Relaxed surfaces of CaNaAs (F-43m)

Miller indices refer to the conventional cell with roughly a = 7.0 Å. A slab's termination, or an adsorbate's site, needn't be the most stable one. Unless it was free, the lattice is the bulk crystal's, which may come from another functional.

A (111) slab (4 As, 4 Ca and 4 Na atoms), relaxed in r2SCAN with the first 6 atoms held:
12
Lattice="4.8915 0 0 -2.4457 4.2361 0 0 0 28.9985" pbc="T T F"
Na 2.446 1.412 11.504
As 0 0 12.502
Ca 0 2.824 13.501
Na 0 0 15.498
As 0 2.824 16.496
Ca 2.446 1.412 17.495
Na 0 2.824 7.382
As 2.446 1.412 8.523
Ca 0 0 9.446
Na 0 2.824 19.441
As 2.446 1.412 20.602
Ca 0 0 21.403

A (110) slab (12 As, 12 Ca and 12 Na atoms), relaxed in r2SCAN:
36
Lattice="4.8915 0 0 0 13.8351 0 0 0 29.6944" pbc="T T F"
Na 0 3.572 7.423
As 2.446 1.698 7.598
Ca 0 0.205 7.689
Na 2.446 6.724 9.809
Na 2.446 0.068 10.017
Ca 2.446 3.412 9.967
As 0 5.133 9.973
As 0 12.103 9.97
Ca 2.446 10.579 10.131
Ca 0 6.858 12.325
As 2.446 8.642 12.311
Na 0 3.436 12.406
Na 0 10.326 12.434
Ca 0 13.829 12.443
As 2.446 1.686 12.463
Ca 2.446 3.458 14.847
As 0 5.211 14.847
Na 2.446 6.903 14.847
Ca 2.446 10.338 14.847
As 0 12.035 14.847
Na 2.446 13.796 14.847
As 2.446 1.686 17.232
Na 0 3.436 17.288
Na 0 10.326 17.261
Ca 0 13.829 17.251
Ca 0 6.858 17.37
As 2.446 8.642 17.384
Ca 2.446 10.579 19.564
Na 2.446 0.068 19.677
Ca 2.446 3.412 19.727
As 0 5.133 19.721
As 0 12.103 19.725
Na 2.446 6.724 19.885
Ca 0 0.205 22.005
As 2.446 1.698 22.096
Na 0 3.572 22.272

A (331) slab (10 As, 10 Ca and 10 Na atoms), relaxed in r2SCAN with the first 12 atoms held:
30
Lattice="4.8915 0 0 2.4457 10.6607 0 0 0 30.0965" pbc="T T F"
Na 4.891 4.489 12.271
As 2.446 2.805 12.668
Ca 4.891 1.122 13.064
Na 2.446 8.416 13.858
As 4.891 6.733 14.255
Ca 2.446 5.05 14.651
Na 2.446 1.683 15.445
As 0 0 15.842
Ca 4.891 8.977 16.238
Na 4.891 5.611 17.032
As 2.446 3.928 17.429
Ca 4.891 2.244 17.825
Na 4.891 3.601 7.351
As 2.446 1.801 7.969
Ca 4.891 0.423 8.433
Na 2.446 7.177 8.981
As 4.891 5.636 9.534
Ca 2.446 3.964 9.886
Na 2.446 0.581 10.694
As 2.446 9.554 11.036
Ca 4.891 7.855 11.391
Na 2.446 9.476 18.566
As 4.891 7.853 19.157
Ca 2.446 6.118 19.489
Na 2.446 2.826 20.133
As 4.891 1.075 20.614
Ca 4.891 10.223 20.792
Na 4.891 6.578 21.983
As 2.446 4.888 22.184
Ca 4.891 3.356 22.433

A (211) slab (20 As, 20 Ca and 20 Na atoms), relaxed in r2SCAN with the first 30 atoms held:
60
Lattice="9.7829 0 0 4.8915 11.9816 0 0 0 29.1404" pbc="T T F"
Ca 2.446 0 11.746
Ca 7.337 0 11.746
As 2.446 2.995 11.746
As 7.337 2.995 11.746
Na 2.446 5.991 11.746
Na 7.337 5.991 11.746
Ca 4.891 3.994 13.158
Ca 9.783 3.994 13.158
As 4.891 6.989 13.158
As 9.783 6.989 13.158
Na 4.891 9.985 13.158
Na 9.783 9.985 13.158
Na 2.446 1.997 14.57
Na 7.337 1.997 14.57
Ca 7.337 7.988 14.57
Ca 12.229 7.988 14.57
As 7.337 10.983 14.57
As 12.229 10.983 14.57
Ca 0 0 15.982
Ca 4.891 0 15.982
As 4.891 2.995 15.982
As 9.783 2.995 15.982
Na 4.891 5.991 15.982
Na 9.783 5.991 15.982
Ca 2.446 3.994 17.394
Ca 7.337 3.994 17.394
As 7.337 6.989 17.394
As 12.229 6.989 17.394
Na 7.337 9.985 17.394
Na 12.229 9.985 17.394
Na 9.783 6.27 7.308
As 9.783 3.13 7.589
Ca 9.783 0.444 7.684
Na 7.513 9.877 8.928
Na 12.052 9.877 8.928
Ca 2.178 4.215 9.013
Ca 7.605 4.215 9.013
As 7.419 7.008 8.978
As 12.146 7.008 8.978
Ca 4.891 7.839 10.123
As 4.891 11 10.143
Na 4.891 1.862 10.417
Na 9.783 2.035 10.443
Ca 9.783 7.944 10.394
As 9.783 10.995 10.41
Ca 9.783 8.107 18.495
Na 4.891 2.064 18.696
As 9.783 10.967 18.776
Ca 4.891 7.872 18.869
As 4.891 10.965 18.982
Na 9.783 2.322 19.169
Ca 2.497 0.16 19.988
Ca 7.286 0.16 19.988
As 2.572 2.95 20.126
As 7.211 2.95 20.126
Na 2.442 5.842 20.39
Na 7.341 5.842 20.39
Ca 4.891 3.943 21.48
As 4.891 6.771 21.502
Na 4.891 9.482 21.753
